Relaxed surfaces of Cu2CdSiSSe3 (Pmn21)

Miller indices refer to the conventional cell with roughly a = 7.9 Å, b = 6.7 Å, c = 6.5 Å. A slab's termination, or an adsorbate's site, needn't be the most stable one. Unless it was free, the lattice is the bulk crystal's, which may come from another functional.

A (010) slab (4 Cd, 8 Cu, 4 S, 12 Se and 4 Si atoms), relaxed in r2SCAN+rVV10:
32
Lattice="6.4273 0 0 0 7.8758 0 0 0 25.7096" pbc="T T F"
Se 4.035 1.808 7.109
Se 4.035 6.068 7.109
Cu 6.24 1.822 7.912
Cu 6.24 6.054 7.912
S 1.052 0 7.973
Si 3.226 0 8.228
Cd 3.35 3.938 8.522
Se 0.671 3.938 8.557
Cd 0.025 0 10.373
Se 3.804 0 10.463
Si 6.416 3.938 10.752
S 4.268 3.938 10.895
Cu 3.262 2.05 11.62
Cu 3.262 5.826 11.62
Se 0.863 2.107 11.802
Se 0.863 5.769 11.802
Se 4.076 1.831 13.908
Se 4.076 6.045 13.908
Cu 0.048 1.888 14.089
Cu 0.048 5.988 14.089
S 1.055 0 14.815
Si 3.202 0 14.958
Se 0.591 3.938 15.246
Cd 3.238 3.938 15.336
Cd 0.137 0 17.187
Se 3.885 0 17.153
Si 0.013 3.938 17.481
S 4.265 3.938 17.736
Cu 3.026 2.116 17.798
Cu 3.026 5.76 17.798
Se 0.821 2.13 18.601
Se 0.821 5.746 18.601

A (120) slab (8 Cd, 16 Cu, 8 S, 24 Se and 8 Si atoms), relaxed in r2SCAN+rVV10:
64
Lattice="6.4273 0 0 0 17.1245 0 0 0 27.7668" pbc="T T F"
Se 4.125 0.616 7.175
Se 0.541 3.322 7.49
Cu 6.357 1.076 7.91
Cd 2.949 2.688 8.184
Se 4.078 14.4 8.587
S 1.085 16.443 8.599
Si 3.262 16.489 8.872
Cu 6.283 14.766 9.321
Si 6.421 4.181 9.55
S 4.247 4.256 9.664
Se 0.77 6.283 9.686
Se 4.056 10.567 10.207
Cu 2.976 5.956 10.316
Cd 3.361 13.048 10.744
Cd 0.027 0.321 10.795
Se 0.686 13.083 10.775
Se 3.799 0.356 10.895
Cu 6.253 10.873 10.979
Cu 3.241 2.747 11.05
Se 0.84 2.827 11.229
Cu 0.157 7.177 11.819
Se 4.15 7.348 11.795
S 1.072 9.264 11.824
Si 3.221 9.438 11.993
Si 6.424 13.998 12.769
Cu 3.273 16.088 12.794
S 4.276 14.065 12.882
Se 0.869 16.098 12.951
Se 4.079 3.367 13.279
Cu 0.051 3.482 13.432
Se 0.624 5.809 13.742
Cd 3.263 5.882 13.811
Cd 0.049 10.256 13.956
Se 3.837 10.329 14.024
Cu 3.265 12.656 14.335
Se 0.866 12.771 14.488
Se 4.083 0.04 14.816
S 1.063 2.073 14.885
Cu 0.059 0.05 14.973
Si 3.21 2.14 14.998
Si 0.007 6.7 15.774
S 4.285 6.874 15.943
Cu 3.371 8.961 15.948
Se 0.937 8.79 15.971
Se 4.054 13.311 16.538
Cu 0.028 13.391 16.716
Cu 3.04 5.265 16.788
Se 0.585 15.783 16.872
Cd 0.147 3.09 17.023
Se 3.9 3.055 16.992
Cd 3.241 15.817 16.972
Cu 6.19 10.182 17.451
Se 0.842 5.571 17.56
Se 3.983 9.855 18.08
S 1.033 11.882 18.102
Si 3.207 11.957 18.217
Cu 3.069 1.372 18.446
Si 0.048 16.773 18.895
Se 0.865 1.738 19.18
S 4.299 16.819 19.168
Cd 6.162 13.45 19.583
Cu 3.143 15.062 19.857
Se 3.755 12.816 20.276
Se 0.911 15.522 20.592

A (110) slab (6 Cd, 12 Cu, 6 S, 18 Se and 6 Si atoms), relaxed in r2SCAN+rVV10:
48
Lattice="6.4273 0 0 0 10.352 0 0 0 28.6538" pbc="T T F"
Se 0.538 2.433 7.098
Se 4.121 10.125 7.592
Cd 2.957 2.061 7.917
Cu 6.349 0.414 8.175
Se 0.766 5.926 8.283
Si -0.001 3.879 8.798
S 4.253 3.976 8.886
Cu 2.959 5.772 9.006
S 1.081 9.381 9.448
Si 3.236 9.526 9.599
Cu 0.168 7.39 10.073
Se 4.157 7.493 10.053
Cu 3.242 3.005 10.676
Se 0.847 3.141 10.819
Cd 0.04 0.623 11.181
Se 3.819 0.687 11.239
Se 0.624 6.697 12.34
Cd 3.252 6.726 12.428
Se 4.079 4.209 12.658
Cu 0.044 4.386 12.749
Cu 3.27 10.208 13.438
Se 0.87 10.236 13.596
Si 6.415 8.166 13.984
S 4.27 8.303 14.133
S 1.056 3.413 14.521
Si 3.201 3.551 14.67
Se 4.084 1.48 15.058
Cu 0.057 1.508 15.216
Cu 3.257 7.33 15.905
Se 0.865 7.507 15.996
Cd 0.039 4.991 16.225
Se 3.838 5.019 16.313
Se 0.605 0.677 17.415
Cd 3.253 0.742 17.473
Se 4.061 8.575 17.835
Cu 0.028 8.711 17.978
Se 0.943 4.223 18.601
Cu 3.381 4.326 18.581
Si 0.023 2.19 19.055
S 4.294 2.335 19.206
Cu 6.172 5.944 19.647
S 1.039 7.74 19.768
Si 3.213 7.837 19.855
Se 3.98 5.79 20.371
Cu 3.136 0.95 20.479
Cd 6.171 9.655 20.737
Se 0.907 1.591 21.062
Se 3.752 9.283 21.555

A (230) slab (12 Cd, 24 Cu, 12 S, 36 Se and 12 Si atoms), relaxed in r2SCAN+rVV10 with the first 50 atoms held:
96
Lattice="6.4273 0 0 0 27.1808 0 0 0 27.9651" pbc="T T F"
Se 0.84 2.989 11.042
Cu 0.02 7.476 11.116
Se 4.054 20.769 11.083
Si 6.385 14.194 11.151
Se 0.84 16.304 11.198
Cu 0.02 20.92 11.199
Se 0.59 23.272 11.181
Cd 3.226 23.293 11.219
S 4.236 14.279 11.299
S 1.023 19.647 12.772
Cd 0.013 10.632 12.853
Se 3.803 10.653 12.89
Cu 3.234 13.005 12.872
Se 4.054 17.621 12.873
Si 3.172 19.731 12.921
Se 4.054 3.755 13.03
Se 0.84 13.156 12.988
Cu 3.234 26.449 12.956
Cu 0.02 3.906 13.146
Se 0.59 6.258 13.128
Cu 0.02 17.643 13.063
Si 6.385 24.361 13.097
Se 0.84 26.471 13.145
Cd 3.226 6.28 13.166
S 4.236 24.446 13.246
S 1.023 2.633 14.719
Se 4.054 0.608 14.82
Cd 0.013 20.799 14.799
Se 3.803 20.821 14.837
Cu 3.234 23.172 14.819
Si 3.172 2.717 14.868
Cu 3.234 9.436 14.902
Se 0.84 23.324 14.935
Cu 0.02 0.63 15.009
Si 6.385 7.348 15.044
Se 4.054 13.922 14.977
Se 0.84 9.458 15.092
Cu 0.02 14.074 15.093
Se 0.59 16.426 15.075
Cd 3.226 16.447 15.113
S 4.236 7.432 15.193
Cd 0.013 3.786 16.746
S 1.023 12.8 16.666
Se 3.803 3.807 16.784
Cu 3.234 6.159 16.766
Se 4.054 10.775 16.767
Si 3.172 12.885 16.814
Cu 3.234 19.603 16.849
Se 0.84 6.31 16.882
Se 4.054 24.09 16.923
Se 4.101 0.349 7.186
Se 0.526 3.092 7.242
Cu 6.321 0.91 7.872
Cd 2.927 2.509 7.976
S 1.054 26.434 8.757
Se 4.022 24.36 8.93
Si 3.234 26.473 9.01
Se 0.711 6.254 9.122
Se 4.055 10.518 9.09
Si 6.41 4.139 9.213
Se 0.5 13.213 9.158
S 4.232 4.171 9.325
Cu 6.227 24.838 9.592
Cu 2.923 5.909 9.674
Cu 6.273 11.031 9.786
Cd 2.922 12.702 9.874
S 1.026 9.466 10.796
Cd 0.025 0.452 10.867
Se 3.79 0.463 10.931
Cu 3.234 2.85 10.884
Se 4.077 7.474 10.984
Si 3.181 9.565 10.966
Cu 3.022 16.009 11.628
Cu 6.236 11.07 16.337
Si 6.395 17.514 16.999
Se 0.863 19.605 16.981
Se 0.576 26.616 17.034
Cu 0.021 24.228 17.081
Cd 3.239 26.627 17.098
S 4.24 17.613 17.169
Cd 6.136 14.376 18.091
Cu 3.059 16.048 18.179
Cu 6.137 21.17 18.291
Cu 3.013 2.24 18.373
S 1.019 22.908 18.641
Se 3.714 13.866 18.807
Se 3.924 20.825 18.844
Si 3.197 22.939 18.752
Se 0.841 16.561 18.875
Si 0.02 0.606 18.955
Se 0.809 2.719 19.035
S 4.268 0.645 19.208
Cd 6.141 24.57 19.989
Cu 3.107 26.169 20.093
Se 3.739 23.986 20.723
Se 0.887 26.729 20.779
